Relaxed structures from a DFT study of interstitial H in amorphous In-Ga-Zn oxide (In:Ga:Zn = 2:2:1)

They can include metastable forms and reference structures, such as a clean host or a free molecule. Learned potentials proposed many of the starting structures, and made any amorphous part.

A periodic cell (Ga28HIn28O98Zn14, charge -1), relaxed in r2SCAN:
169
Lattice="12.9176 0 0 0 12.9176 0 0 0 12.9176" pbc="T T T"
O 4.928 0.812 0.109
O 7.64 7.878 0.066
O 0.871 11.467 0.233
Ga 8.566 11.555 0.207
Ga 9.18 3.453 0.425
Ga 1.387 6.836 0.427
In 1.107 0.611 0.464
O 3.898 3.758 0.611
O 0.888 2.666 0.683
In 4.395 5.839 0.696
In 9.11 6.526 0.721
O 1.909 8.579 0.786
Ga 11.835 11.084 0.858
O 10.704 2.39 1.044
In 12.197 4.035 1.011
O 9.956 10.664 1.039
O 11.884 0.075 1.108
O 12.556 6.33 1.128
O 7.675 12.913 1.062
Ga 3.717 9.369 1.348
O 7.688 2.795 1.474
O 10.153 4.817 1.453
O 4.865 7.825 1.512
O 4.718 11.165 1.475
Ga 6.662 8.001 1.642
O 2.375 5.793 1.729
Zn 4.126 0.201 1.767
In 2.337 3.589 1.947
O 2.29 0.547 2.248
O 7.527 6.399 2.208
Zn 9.296 9.409 2.333
O 10.1 7.651 2.373
O 12.42 10.25 2.435
Zn 1.148 9.248 2.496
O 7.329 9.425 2.578
In 6.934 4.308 2.712
O 5.053 5.105 2.727
In 7.487 1.077 2.849
O 0.45 4.248 2.794
Ga 11.756 6.947 2.755
In 11.344 1.222 2.925
O 2.921 9.78 2.958
O 5.474 0.414 3.143
In 6.045 11.073 3.053
O 9.416 0.612 3.427
Zn 10.094 4.523 3.354
O 0.321 7.748 3.657
O 3.189 2.685 3.788
In 1.647 6.091 3.822
Ga 2.002 1.242 3.928
O 9.87 10.456 3.904
O 10.973 2.981 3.965
Zn 8.249 6.81 4.011
O 11.493 5.692 4.12
O 3.378 7.191 4.116
Ga 11.764 10.712 4.061
O 0.254 1.803 4.233
O 6.819 2.635 4.189
O 8.383 4.789 4.191
Ga 4.864 6.167 4.229
Zn 5.008 1.84 4.363
O 7.436 11.872 4.379
O 11.852 12.512 4.435
Ga 12.632 3.728 4.504
Ga 9.247 12.119 4.526
O 6.346 7.223 4.553
O 5.059 10.548 4.816
In 3.519 9.166 4.878
O 1.381 4.484 5.148
O 9.374 7.378 5.399
O 1.9 0.385 5.577
O 11.712 9.674 5.56
O 1.685 9.804 5.638
Zn 3.155 3.625 5.7
O 4.559 5.047 5.705
In 9.537 9.358 5.744
Ga 12.883 0.489 5.792
In 8.162 3.403 5.757
Zn 10.619 5.89 5.931
In 0.233 8.245 6.029
O 4.428 1.915 6.183
In 6.398 11.257 6.212
O 11.959 4.168 6.348
Ga 6.383 7.842 6.271
O 9.567 11.691 6.274
O 1.685 6.805 6.354
O 9.484 1.984 6.516
O 4.627 8.279 6.612
O 7.478 9.333 6.585
O 6.854 0.314 6.736
O 9.352 4.728 7.008
O 12.913 11.976 7.137
O 12.226 1.552 7.205
O 6.561 3.51 7.17
O 6.9 6.324 7.23
O 11.844 6.889 7.195
Ga 1.327 10.669 7.236
In 3.154 0.642 7.273
Ga 10.901 2.947 7.282
Ga 5.528 5.039 7.281
In 0.764 5.067 7.282
Zn 11.217 11.043 7.427
Ga 5.966 1.797 7.477
O 2.41 3.671 7.516
In 8.895 0.282 7.649
In 3.269 7.167 7.799
O 10.111 9.469 7.825
O 2.74 11.608 7.924
H 2.663 9.062 8.007
O 0.278 9.32 8.01
O 5.619 10.92 8.125
Ga 8.342 5.649 8.262
Ga 10.753 7.804 8.346
O 4.757 1.044 8.677
O 4.639 5.811 8.665
In 8.087 9.32 8.704
O 9.06 7.252 8.753
O 8.098 11.457 8.848
O 10.665 12.439 8.826
O 7.614 1.438 8.918
In 3.93 10.14 8.941
In 12.571 0.411 8.999
O 1.866 1.16 8.964
O 1.704 6.31 8.99
O 10.469 3.089 9.109
Ga 1.984 3.036 9.168
O 0.304 3.852 9.213
In 6.267 12.572 9.289
In 0.682 7.984 9.617
O 7.757 4.628 9.697
Zn 8.619 2.816 9.828
O 3.947 8.224 9.88
O 11.58 8.016 9.975
Zn 5.437 6.964 10.144
O 6.714 8.531 10.079
Zn 9.489 11.63 10.17
O 0.807 11.943 10.207
Ga 11.866 3.305 10.317
Ga 2.48 12.796 10.295
O 3.953 11.678 10.462
O 2.874 3.689 10.611
O 12.142 1.514 10.835
Zn 2.221 5.489 10.751
O 1.676 9.321 10.842
O 9.165 9.642 10.763
O 6.652 12.666 11.252
Ga 6.877 4.644 11.368
Ga 10.712 8.877 11.39
O 6.047 2.981 11.497
O 0.681 6.577 11.543
Ga 0.673 10.673 11.534
Ga 3.168 8.46 11.568
Ga 7.542 9.048 11.626
O 2.472 0.942 11.787
O 8.951 2.26 11.824
O 5.639 5.915 11.767
In 4.001 2.464 11.931
O 11.559 4.257 11.855
Zn 11.785 6.171 11.879
O 9.666 12.353 11.873
O 11.887 10.121 12.061
O 3.073 6.694 12.151
In 10.749 1.085 12.332
O 10.393 7.352 12.272
In 5.2 11.567 12.315
In 6.999 1.396 12.479
O 4.172 9.658 12.455
O 8.244 4.869 12.581
O 7.119 10.507 12.632

A periodic cell (Ga28HIn28O98Zn14, charge -1), relaxed in HSE06:
169
Lattice="12.9176 0 0 0 12.9176 0 0 0 12.9176" pbc="T T T"
O 4.928 0.806 0.096
O 7.662 7.91 0.085
O 0.842 11.481 0.229
Ga 8.58 11.579 0.202
Ga 9.167 3.462 0.431
Ga 1.389 6.839 0.426
In 1.109 0.601 0.513
O 3.871 3.776 0.609
O 0.871 2.642 0.74
In 4.393 5.844 0.69
In 9.114 6.531 0.711
O 1.918 8.574 0.792
Ga 11.829 11.095 0.873
O 7.722 0.071 1.003
O 10.692 2.389 1.046
In 12.184 4.016 1.024
O 11.877 0.087 1.123
O 12.561 6.323 1.125
O 9.95 10.704 1.067
O 10.155 4.821 1.443
Ga 3.732 9.359 1.357
O 7.693 2.854 1.501
O 4.879 7.818 1.502
O 4.755 11.147 1.486
Ga 6.671 8.003 1.649
O 2.374 5.797 1.729
Zn 4.149 0.171 1.76
In 2.317 3.61 1.939
O 7.541 6.405 2.208
O 2.308 0.494 2.268
O 10.115 7.665 2.336
Zn 9.291 9.417 2.336
Zn 1.149 9.254 2.498
O 12.426 10.273 2.451
O 7.316 9.431 2.585
In 6.939 4.336 2.734
O 5.064 5.118 2.723
Ga 11.75 6.939 2.744
In 7.495 1.13 2.788
O 0.44 4.269 2.79
In 11.311 1.207 2.931
O 2.936 9.756 2.964
O 5.527 0.408 3.116
In 6.029 11.06 3.101
Zn 10.089 4.514 3.345
O 9.376 0.594 3.436
O 0.315 7.735 3.646
O 3.164 2.682 3.744
In 1.636 6.098 3.798
Ga 1.988 1.232 3.919
O 10.983 2.974 3.941
O 9.861 10.453 3.924
Zn 8.233 6.803 4.025
O 11.473 5.693 4.111
O 3.366 7.172 4.138
Ga 11.751 10.721 4.071
O 0.252 1.807 4.231
O 6.814 2.64 4.189
O 8.386 4.78 4.204
Ga 4.854 6.158 4.237
Zn 4.987 1.874 4.264
O 11.85 12.521 4.429
Ga 12.634 3.726 4.492
O 7.412 11.795 4.455
Ga 9.204 12.105 4.535
O 6.338 7.204 4.566
In 3.516 9.151 4.885
O 5.029 10.555 4.85
O 1.385 4.503 5.126
O 9.373 7.399 5.381
O 1.881 0.39 5.574
O 11.716 9.668 5.557
O 1.684 9.772 5.633
Zn 3.136 3.633 5.673
O 4.581 5.008 5.694
Ga 12.874 0.488 5.79
In 8.156 3.408 5.772
In 9.535 9.361 5.756
Zn 10.612 5.903 5.922
In 0.23 8.235 6.038
O 4.358 1.85 6.088
O 11.984 4.162 6.343
Ga 6.383 7.821 6.284
In 6.38 11.224 6.255
O 9.591 11.71 6.272
O 1.675 6.803 6.389
O 9.488 2.007 6.516
O 4.625 8.25 6.594
O 7.47 9.309 6.614
O 6.854 0.3 6.805
O 9.343 4.735 6.999
O 0.004 11.971 7.127
O 12.217 1.537 7.212
O 6.528 3.466 7.163
O 6.905 6.295 7.228
O 11.833 6.895 7.183
Ga 1.322 10.655 7.215
In 3.111 0.608 7.277
Ga 5.835 1.78 7.296
Ga 10.915 2.958 7.277
Ga 5.523 5.03 7.286
In 0.786 5.058 7.277
Zn 11.226 11.031 7.423
O 2.414 3.654 7.501
In 8.95 0.285 7.647
In 3.265 7.196 7.814
O 10.113 9.456 7.815
O 2.738 11.582 7.889
H 2.684 9.066 8.019
O 0.293 9.307 8.006
O 5.598 10.955 8.155
Ga 8.351 5.645 8.269
Ga 10.76 7.801 8.347
O 4.761 1.05 8.606
O 4.638 5.837 8.65
In 8.104 9.303 8.719
O 9.07 7.245 8.751
O 8.115 11.416 8.82
O 10.691 12.411 8.822
In 12.562 0.404 9
O 1.872 1.157 8.979
O 7.814 1.341 9.035
O 1.713 6.324 9.001
In 3.92 10.182 8.981
O 10.512 3.158 9.097
Ga 2.01 3.035 9.164
O 0.34 3.858 9.215
In 6.348 12.639 9.212
In 0.688 7.985 9.619
O 7.76 4.619 9.694
Zn 8.683 2.835 9.833
O 3.952 8.265 9.905
O 11.593 8.033 9.964
O 6.743 8.523 10.095
Zn 5.429 6.984 10.161
Zn 9.482 11.637 10.159
O 0.78 11.957 10.223
Ga 11.899 3.316 10.313
Ga 2.435 12.822 10.352
O 3.86 11.672 10.506
O 2.898 3.683 10.605
O 12.11 1.519 10.815
Zn 2.233 5.491 10.752
O 9.179 9.638 10.77
O 1.645 9.316 10.863
O 6.572 12.655 11.196
Ga 6.883 4.641 11.368
Ga 10.72 8.864 11.388
O 6.041 2.985 11.514
Ga 0.645 10.675 11.538
O 0.693 6.577 11.552
Ga 3.149 8.476 11.584
Ga 7.558 9.066 11.634
O 2.443 0.979 11.827
O 8.951 2.273 11.843
O 5.644 5.908 11.771
O 11.609 4.243 11.865
Zn 11.803 6.159 11.913
O 9.676 12.367 11.861
In 4.002 2.471 11.954
O 11.874 10.112 12.084
O 3.082 6.706 12.153
In 10.744 1.099 12.332
O 10.393 7.334 12.251
In 5.184 11.562 12.3
In 7.003 1.368 12.388
O 4.16 9.669 12.47
O 8.258 4.882 12.565
O 7.135 10.543 12.611

A periodic cell (Ga28HIn28O98Zn14, charge -1), relaxed in r2SCAN:
169
Lattice="12.9176 0 0 0 12.9176 0 0 0 12.9176" pbc="T T T"
O 4.959 0.819 0.15
O 7.611 7.839 0.065
O 0.879 11.459 0.284
Ga 8.596 11.571 0.253
In 1.153 0.603 0.431
Ga 1.428 6.892 0.4
Ga 9.214 3.472 0.496
O 3.951 3.784 0.557
In 4.41 5.879 0.636
O 0.954 2.661 0.671
In 9.109 6.537 0.755
O 1.922 8.594 0.881
Ga 11.858 11.1 0.916
In 12.25 4.021 1.038
O 10.754 2.404 1.115
O 9.983 10.699 1.109
O 7.706 12.906 1.142
O 11.912 0.088 1.151
O 12.594 6.367 1.156
Ga 3.714 9.364 1.326
O 7.72 2.782 1.543
O 10.193 4.844 1.468
O 4.877 7.83 1.519
O 4.75 11.136 1.478
O 2.409 5.792 1.64
Ga 6.675 7.998 1.666
Zn 4.123 0.156 1.781
In 2.413 3.581 1.916
O 2.287 0.51 2.258
O 7.533 6.407 2.262
O 10.137 7.658 2.376
Zn 9.354 9.41 2.374
O 12.428 10.263 2.507
Zn 1.171 9.285 2.555
O 7.403 9.411 2.564
O 5.045 5.092 2.737
O 0.509 4.258 2.794
In 6.918 4.287 2.755
Ga 11.785 6.973 2.78
In 7.491 1.059 2.934
In 11.353 1.236 2.972
O 2.959 9.823 2.979
In 6.109 11.023 3.049
O 5.478 0.382 3.137
Zn 10.101 4.564 3.372
O 9.437 0.615 3.498
In 1.633 6.057 3.74
O 0.354 7.76 3.706
O 3.173 2.674 3.765
Ga 1.965 1.25 3.917
O 10.97 3.02 3.991
O 9.875 10.449 3.983
O 11.529 5.702 4.14
Zn 8.21 6.805 4.082
O 3.363 7.135 4.1
Ga 11.773 10.708 4.136
O 0.227 1.819 4.229
O 8.381 4.781 4.211
O 6.796 2.608 4.266
Ga 4.864 6.133 4.25
Zn 4.95 1.731 4.396
O 7.414 11.939 4.439
Ga 12.638 3.745 4.516
O 11.851 12.505 4.514
O 6.322 7.192 4.638
Ga 9.24 12.118 4.584
O 5.374 10.076 4.745
In 3.559 9.091 4.845
O 1.374 4.512 5.155
H 3.872 11.825 5.242
O 9.396 7.388 5.412
O 1.839 0.395 5.58
O 11.761 9.672 5.642
Zn 3.131 3.681 5.713
O 1.82 9.83 5.736
In 8.2 3.406 5.785
O 4.557 5.097 5.777
In 9.524 9.358 5.808
O 4.432 12.379 5.796
Ga 12.882 0.464 5.851
Zn 10.648 5.902 5.955
In 0.322 8.256 6.069
O 4.345 2.1 6.186
In 6.268 11.337 6.223
Ga 6.315 7.927 6.31
O 9.58 11.704 6.333
O 11.975 4.166 6.384
O 1.734 6.79 6.407
O 9.528 2.009 6.549
O 4.536 8.327 6.727
O 7.455 9.367 6.688
O 6.889 0.364 6.911
O 9.346 4.775 7.021
In 3.215 0.516 7.203
O 6.612 3.523 7.235
O 11.882 6.897 7.223
O 0.054 11.92 7.234
O 12.221 1.502 7.265
Ga 5.835 1.864 7.31
Ga 10.949 2.943 7.334
In 0.765 5.069 7.324
Ga 5.571 5.058 7.32
O 6.88 6.406 7.314
Ga 1.426 10.652 7.363
Zn 11.216 11.079 7.442
O 2.427 3.749 7.546
In 8.96 0.314 7.691
In 3.273 7.066 7.828
O 10.157 9.473 7.861
O 0.653 9.14 8.074
O 2.83 11.503 8.158
Ga 8.348 5.673 8.288
Ga 10.793 7.798 8.378
O 4.808 1.087 8.646
O 4.661 5.772 8.734
In 4.6 10.318 8.739
O 9.097 7.259 8.805
In 8.143 9.28 8.761
O 1.931 1.103 8.913
O 7.951 11.414 8.884
O 10.668 12.4 8.884
In 12.6 0.373 9.07
Ga 2.037 2.979 9.145
O 10.544 3.161 9.15
O 1.74 6.263 9.052
O 7.932 1.363 9.162
O 0.358 3.802 9.241
In 6.383 12.828 9.39
O 3.889 8.403 9.588
O 7.814 4.656 9.747
In 0.707 7.887 9.765
Zn 8.741 2.886 9.935
O 11.606 8.104 9.989
Zn 5.435 7 10.096
O 6.662 8.577 10.112
Zn 9.366 11.701 10.201
O 0.851 11.909 10.243
Ga 2.579 12.683 10.21
Ga 11.937 3.301 10.369
O 4.185 11.741 10.442
O 2.915 3.633 10.606
Zn 2.303 5.436 10.783
O 9.145 9.643 10.789
O 12.167 1.5 10.884
O 1.634 9.266 10.97
Ga 6.887 4.649 11.391
Ga 3.284 8.56 11.371
Ga 10.709 8.901 11.421
O 6.787 12.699 11.353
O 6.087 2.969 11.512
O 0.695 6.498 11.582
Ga 0.672 10.666 11.586
O 2.528 0.852 11.735
O 5.646 5.94 11.725
Ga 7.529 9.053 11.666
O 9.01 2.287 11.921
In 4.03 2.415 11.922
O 11.596 4.246 11.905
O 9.711 12.341 11.914
Zn 11.79 6.167 12.005
O 3.131 6.812 12.037
O 11.889 10.117 12.126
O 10.377 7.352 12.269
In 5.267 11.59 12.332
In 10.776 1.084 12.396
O 4.224 9.659 12.422
In 7.042 1.439 12.586
O 8.213 4.864 12.66
O 7.153 10.505 12.69

A periodic cell (Ga28HIn28O98Zn14, charge -1), relaxed in HSE06:
169
Lattice="12.9176 0 0 0 12.9176 0 0 0 12.9176" pbc="T T T"
O 4.955 0.824 0.148
O 7.643 7.872 0.081
Ga 8.602 11.591 0.243
O 0.849 11.471 0.276
Ga 1.425 6.891 0.404
In 1.156 0.593 0.49
Ga 9.2 3.475 0.493
O 3.92 3.803 0.563
In 4.403 5.883 0.634
O 0.937 2.637 0.734
In 9.119 6.539 0.745
O 1.928 8.586 0.884
Ga 11.85 11.108 0.925
O 7.745 0.052 1.091
O 10.736 2.398 1.107
In 12.235 3.996 1.052
O 9.975 10.729 1.123
O 11.903 0.098 1.163
O 12.598 6.352 1.156
Ga 3.723 9.347 1.333
O 7.715 2.819 1.549
O 10.192 4.839 1.459
O 4.891 7.819 1.511
O 4.776 11.126 1.487
O 2.407 5.795 1.646
Ga 6.686 7.991 1.666
Zn 4.15 0.144 1.79
In 2.397 3.596 1.922
O 2.305 0.467 2.283
O 7.55 6.408 2.258
O 10.157 7.673 2.333
Zn 9.349 9.415 2.371
O 12.432 10.281 2.516
Zn 1.169 9.285 2.552
O 7.39 9.414 2.562
O 5.066 5.102 2.735
O 0.501 4.274 2.793
In 6.928 4.302 2.767
Ga 11.779 6.962 2.769
In 7.498 1.091 2.887
In 11.335 1.219 2.979
O 2.97 9.796 2.979
O 5.518 0.383 3.135
In 6.09 10.999 3.085
Zn 10.102 4.551 3.365
O 9.411 0.6 3.499
O 3.167 2.667 3.739
In 1.623 6.059 3.727
O 0.348 7.744 3.695
Ga 1.969 1.242 3.92
O 10.993 3.011 3.963
O 9.872 10.443 3.993
O 11.509 5.703 4.132
Zn 8.184 6.796 4.098
O 3.351 7.114 4.119
Ga 11.766 10.714 4.143
O 0.236 1.814 4.231
O 8.386 4.773 4.216
O 6.813 2.61 4.26
Ga 4.857 6.126 4.254
Zn 4.963 1.755 4.369
Ga 12.65 3.736 4.509
O 7.395 11.877 4.475
O 11.862 12.51 4.509
O 6.307 7.189 4.649
Ga 9.205 12.1 4.577
In 3.546 9.069 4.848
O 5.338 10.078 4.772
O 1.383 4.521 5.14
H 3.919 11.809 5.257
O 9.395 7.41 5.387
O 1.849 0.404 5.589
O 11.761 9.668 5.639
Zn 3.133 3.679 5.713
O 1.802 9.796 5.716
Ga 12.893 0.462 5.848
In 8.194 3.417 5.797
O 4.579 5.069 5.765
In 9.519 9.36 5.812
O 4.457 12.376 5.811
Zn 10.637 5.918 5.945
In 0.312 8.244 6.078
O 4.328 2.078 6.166
Ga 6.298 7.922 6.322
In 6.263 11.319 6.252
O 9.595 11.719 6.319
O 11.997 4.16 6.38
O 1.72 6.788 6.442
O 9.533 2.036 6.554
O 4.519 8.3 6.718
O 7.444 9.356 6.7
O 6.908 0.359 6.936
O 9.332 4.792 7.01
In 3.22 0.484 7.213
O 6.595 3.508 7.227
O 11.862 6.911 7.21
O 0.064 11.915 7.22
O 12.223 1.49 7.267
Ga 5.815 1.85 7.27
Ga 10.97 2.946 7.331
In 0.782 5.059 7.317
Ga 5.566 5.058 7.32
O 6.876 6.398 7.312
Ga 1.422 10.636 7.333
Zn 11.224 11.069 7.421
O 2.427 3.746 7.546
In 9.001 0.321 7.67
O 10.145 9.47 7.85
In 3.264 7.088 7.851
O 0.66 9.133 8.069
O 2.831 11.475 8.103
Ga 8.346 5.68 8.288
Ga 10.786 7.805 8.375
O 4.831 1.056 8.623
O 4.659 5.793 8.722
O 9.095 7.264 8.798
In 8.137 9.278 8.765
In 4.569 10.372 8.799
O 1.951 1.101 8.93
O 7.982 11.398 8.874
O 10.69 12.388 8.861
In 12.598 0.365 9.062
Ga 2.05 2.98 9.148
O 10.564 3.206 9.136
O 1.738 6.278 9.062
O 8.03 1.318 9.19
O 0.376 3.798 9.242
In 6.449 12.835 9.328
O 3.883 8.426 9.606
O 7.808 4.653 9.74
In 0.705 7.893 9.767
Zn 8.766 2.898 9.921
O 11.612 8.116 9.975
Zn 5.428 7.012 10.109
O 6.682 8.571 10.124
Zn 9.403 11.693 10.183
O 0.833 11.929 10.257
Ga 2.539 12.731 10.281
Ga 11.95 3.302 10.362
O 4.067 11.71 10.498
O 2.927 3.631 10.606
Zn 2.304 5.441 10.783
O 9.159 9.637 10.79
O 12.129 1.497 10.858
O 1.609 9.268 10.981
O 6.698 12.711 11.305
Ga 6.892 4.655 11.393
Ga 3.262 8.574 11.386
Ga 10.715 8.885 11.417
O 6.077 2.983 11.53
O 0.702 6.511 11.587
Ga 0.647 10.671 11.584
O 5.653 5.941 11.736
Ga 7.544 9.069 11.669
O 2.498 0.899 11.787
O 9.001 2.296 11.919
In 4.027 2.432 11.948
O 11.64 4.228 11.913
O 9.706 12.358 11.899
Zn 11.807 6.148 12.026
O 3.137 6.818 12.039
O 11.873 10.116 12.133
O 10.384 7.332 12.25
In 5.244 11.59 12.326
In 10.767 1.094 12.39
O 4.22 9.656 12.438
In 7.037 1.428 12.528
O 8.231 4.877 12.641
O 7.161 10.542 12.657

A periodic cell (Ga28HIn28O98Zn14, charge -1), relaxed in r2SCAN:
169
Lattice="12.9176 0 0 0 12.9176 0 0 0 12.9176" pbc="T T T"
O 4.919 0.807 0.203
O 0.86 11.473 0.238
Ga 8.55 11.585 0.233
In 1.161 0.61 0.403
Ga 9.168 3.442 0.433
Ga 1.407 6.82 0.4
O 0.938 2.668 0.593
O 3.914 3.777 0.603
In 4.377 5.85 0.691
In 9.142 6.513 0.683
O 1.917 8.56 0.783
Ga 11.826 11.123 0.876
O 10.694 2.384 1.047
In 12.2 3.986 0.98
O 11.893 0.099 1.113
O 12.581 6.306 1.072
O 9.947 10.718 1.076
O 7.624 12.9 1.122
Ga 3.699 9.382 1.339
O 10.161 4.81 1.43
O 7.669 2.771 1.479
O 4.876 7.846 1.497
Ga 6.684 7.902 1.549
O 4.796 11.149 1.526
O 2.392 5.811 1.736
Zn 4.155 0.147 1.898
In 2.324 3.605 1.922
O 2.288 0.562 2.223
O 7.541 6.371 2.21
O 10.186 7.613 2.27
Zn 9.455 9.359 2.321
Zn 1.105 9.263 2.456
O 12.37 10.255 2.457
O 7.501 9.182 2.574
O 0.424 4.232 2.748
In 6.952 4.325 2.699
Ga 11.805 6.902 2.721
O 5.05 5.125 2.833
In 7.391 1.042 2.925
In 11.312 1.224 2.942
O 2.866 9.852 2.906
In 6.242 10.751 2.927
Zn 10.076 4.569 3.339
O 5.31 0.526 3.398
O 9.386 0.653 3.462
O 0.333 7.75 3.626
O 3.106 2.757 3.766
Ga 1.973 1.262 3.897
O 10.93 3.008 3.948
In 1.661 6.104 3.871
O 9.816 10.449 3.929
O 11.518 5.69 4.121
Zn 8.131 6.854 4.08
O 3.377 7.266 4.145
Ga 11.719 10.712 4.096
O 7.346 12.009 4.146
O 0.213 1.805 4.2
O 6.808 2.721 4.171
O 8.386 4.842 4.209
Ga 4.846 6.215 4.302
Zn 4.93 2.183 4.366
Ga 12.595 3.736 4.468
Ga 9.161 12.118 4.495
O 11.825 12.505 4.467
O 6.278 7.285 4.723
O 5.274 10.287 4.713
In 3.499 9.266 4.815
O 1.335 4.455 5.132
O 9.403 7.444 5.327
O 1.861 0.382 5.538
In 5.519 12.279 5.491
O 11.686 9.688 5.607
O 1.686 9.845 5.606
In 8.21 3.398 5.741
Ga 12.886 0.479 5.784
Zn 3.075 3.684 5.793
In 9.413 9.402 5.804
O 4.399 5.331 5.944
Zn 10.571 5.917 5.907
In 0.226 8.258 6
O 4.389 2.215 6.236
O 1.614 6.749 6.241
O 9.496 11.684 6.243
O 11.899 4.15 6.341
Ga 6.244 7.985 6.422
O 6.93 0.657 6.456
O 9.516 1.995 6.531
O 7.445 9.312 6.801
O 4.455 8.448 6.92
O 9.305 4.81 7
In 3.352 0.436 7.085
O 12.266 1.528 7.213
O 6.629 3.614 7.173
O 11.847 6.875 7.192
Ga 1.34 10.659 7.237
O 0.001 11.934 7.166
Ga 10.935 2.893 7.31
In 0.623 5.065 7.312
Ga 5.585 5.077 7.387
O 6.837 6.462 7.391
Zn 11.146 11.123 7.367
Ga 5.986 1.915 7.473
H 6.383 10.582 7.453
In 8.789 0.276 7.572
O 2.387 3.893 7.584
In 3.247 6.79 7.572
O 10.156 9.484 7.843
O 5.637 11.122 7.803
O 0.646 9.128 7.982
O 2.8 11.399 8.034
Ga 8.332 5.685 8.291
Ga 10.793 7.807 8.356
O 4.815 1.044 8.623
O 1.981 1.089 8.811
O 4.62 5.75 8.784
O 9.118 7.247 8.846
In 8.181 9.277 8.79
In 4.193 10.024 8.814
O 10.629 12.474 8.79
O 7.583 1.445 8.897
O 1.697 6.263 8.937
O 8.022 11.467 8.889
In 12.594 0.384 8.996
Ga 2.007 2.965 9.103
O 10.458 3.083 9.118
O 0.289 3.742 9.188
In 6.253 12.63 9.368
O 7.747 4.631 9.712
In 0.748 7.917 9.687
Zn 8.611 2.811 9.832
O 3.775 8.259 9.779
O 11.64 8.157 9.942
Zn 5.345 7.016 10.145
O 6.573 8.678 10.078
Ga 2.595 12.713 10.137
Zn 9.444 11.72 10.156
O 0.861 11.935 10.167
Ga 11.863 3.263 10.323
O 4.182 11.67 10.333
O 2.853 3.619 10.591
Zn 2.281 5.443 10.698
O 12.144 1.47 10.839
O 9.125 9.649 10.792
O 1.604 9.321 10.919
O 6.716 12.688 11.328
Ga 6.848 4.653 11.37
Ga 10.712 8.9 11.378
O 6.026 2.979 11.511
O 0.705 6.515 11.505
Ga 0.63 10.716 11.525
Ga 3.136 8.521 11.556
Ga 7.486 9.084 11.634
O 2.555 0.824 11.69
O 8.946 2.256 11.829
O 11.554 4.234 11.845
O 5.624 5.949 11.76
In 3.983 2.431 11.94
Zn 11.807 6.148 11.902
O 9.654 12.349 11.886
O 3.089 6.729 12.102
O 11.845 10.173 12.07
O 10.396 7.333 12.192
In 10.749 1.075 12.344
In 5.213 11.613 12.346
O 4.142 9.716 12.452
In 6.987 1.437 12.561
O 8.204 4.856 12.607
O 7.102 10.486 12.734
O 7.627 7.805 12.886
